Relaxed structures from a DFT study of the aqueous cleavage of the Si-O bond of SiF3-OPO(OH)2 (a cluster model of phosphosilicate glass) by OH⁻; 3 further explicit waters

They can include metastable forms and fragments. Learned potentials proposed many of the starting structures.

The reactants' complex (3 F, 9 H, 8 O, 1 P and 1 Si atoms, charge -1, singlet), relaxed in B3LYP-D4 in a continuum of water:
22
pbc="F F F"
O 1.194 1.194 1.378
P 1.087 1.606 -0.146
O 1.584 0.516 -1.056
O 1.599 2.99 -0.318
O -0.541 1.625 -0.394
Si -1.915 1.998 0.304
F -2.082 1.421 1.769
F -2.079 3.572 0.448
F -3.138 1.512 -0.573
O 0.421 -1.246 1.792
O -1.768 -1.194 0.154
O -0.386 -0.996 -2.203
O 2.342 -1.928 -0.091
H 0.019 -1.83 -2.483
H -0.41 -1.288 1.255
H 3.247 -1.881 0.25
H -1.33 -1.193 -0.734
H -2.355 -1.964 0.15
H 1.103 -1.668 1.218
H 0.361 -0.456 -1.843
H 2.158 -1.03 -0.46
H 0.889 0.24 1.585

The products' complex (3 F, 9 H, 8 O, 1 P and 1 Si atoms, charge -1, singlet), relaxed in B3LYP-D4 in a continuum of water:
22
pbc="F F F"
O 0.227 2.056 -3.434
P -0.247 1.362 -2.217
O 0.398 2.031 -0.933
O -1.809 1.439 -2.101
O 0.08 -0.172 -2.123
Si 0.304 -0.783 2.076
F 0.252 0.775 1.357
F 0.348 -2.313 2.823
F 0.073 -0.077 3.536
O -1.034 -1.202 1.168
O 2.383 -0.792 -1.166
O 1.869 -0.952 1.51
O -2.869 0.383 -0.014
H 0.315 1.519 -0.087
H -2.191 -0.181 0.442
H -1.358 -2.102 1.316
H 1.015 -0.409 -1.778
H 2.251 -0.796 -0.185
H -3.108 1.068 0.63
H 2.293 -1.78 1.781
H -2.225 1.019 -1.263
H 3.034 -0.093 -1.336

An intermediate (3 F, 9 H, 8 O, 1 P and 1 Si atoms, charge -1, singlet), relaxed in B3LYP-D4 in a continuum of water:
22
pbc="F F F"
O 2.692 2.099 0.13
P 1.699 1.1 -0.334
O 0.87 1.697 -1.54
O 2.422 -0.204 -0.85
O 0.679 0.594 0.719
Si -0.234 1.275 2.056
F -1.13 1.912 3.348
F -0.425 2.686 1.247
F 1.079 1.176 3.025
O -1.295 -0.002 1.899
O -1.481 -1.505 -0.331
O 0.995 -2.367 -1.038
O -1.169 0.294 -2.353
H 0.088 1.136 -1.862
H 1.315 -3.033 -0.41
H -2.031 0.002 2.528
H -1.451 -0.991 0.516
H 0.077 -2.144 -0.74
H 1.851 -1.042 -0.922
H -0.95 -0.207 -3.154
H -1.346 -0.39 -1.659
H -2.254 -2.087 -0.274

An intermediate (3 F, 9 H, 8 O, 1 P and 1 Si atoms, charge -1, singlet), relaxed in B3LYP-D4 in a continuum of water:
22
pbc="F F F"
O 1.114 -1.797 0.204
P -0.296 -1.551 -0.472
O -1.355 -2.411 0.321
O -0.302 -1.961 -1.905
O -0.647 -0.069 -0.237
Si -0.018 1.428 0.484
F 0.638 2.871 1.062
F -1.019 1.25 1.85
F -1.21 2.266 -0.349
O -1.91 -1.222 2.585
O 0.218 0.391 -3.233
O 1.045 1.688 -1.118
O 1.3 0.522 1.169
H -1.574 -2.024 1.231
H -1.371 -1.532 3.33
H 0.039 -0.517 -2.881
H 0.917 0.279 -3.897
H -1.589 -0.312 2.396
H 1.971 1.424 -0.99
H 0.729 1.203 -1.952
H 1.927 1.027 1.702
H 1.394 -0.951 0.699

An intermediate (3 F, 9 H, 8 O, 1 P and 1 Si atoms, charge -1, singlet), relaxed in B3LYP-D4 in a continuum of water:
22
pbc="F F F"
O -1.837 -0.438 0.725
P -0.468 -0.86 1.185
O 0.065 -0.243 2.445
O -0.381 -2.445 1.331
O 0.578 -0.594 -0.001
Si 0.829 0.232 -1.394
F 1.183 -1.169 -2.257
F -0.38 0.573 -2.422
F 2.332 0.793 -1.617
O 0.444 1.86 -0.609
O -0.045 -3.495 -1.102
O 1.371 2.042 1.807
O -2.091 2.076 -0.125
H 0.953 1.206 2.149
H -0.333 -2.908 0.443
H -0.549 2.043 -0.459
H 0.378 -2.752 -1.576
H -0.863 -3.671 -1.593
H 2.328 1.911 1.895
H 0.885 2.001 0.299
H -2.272 2.681 0.611
H -2.126 1.159 0.267
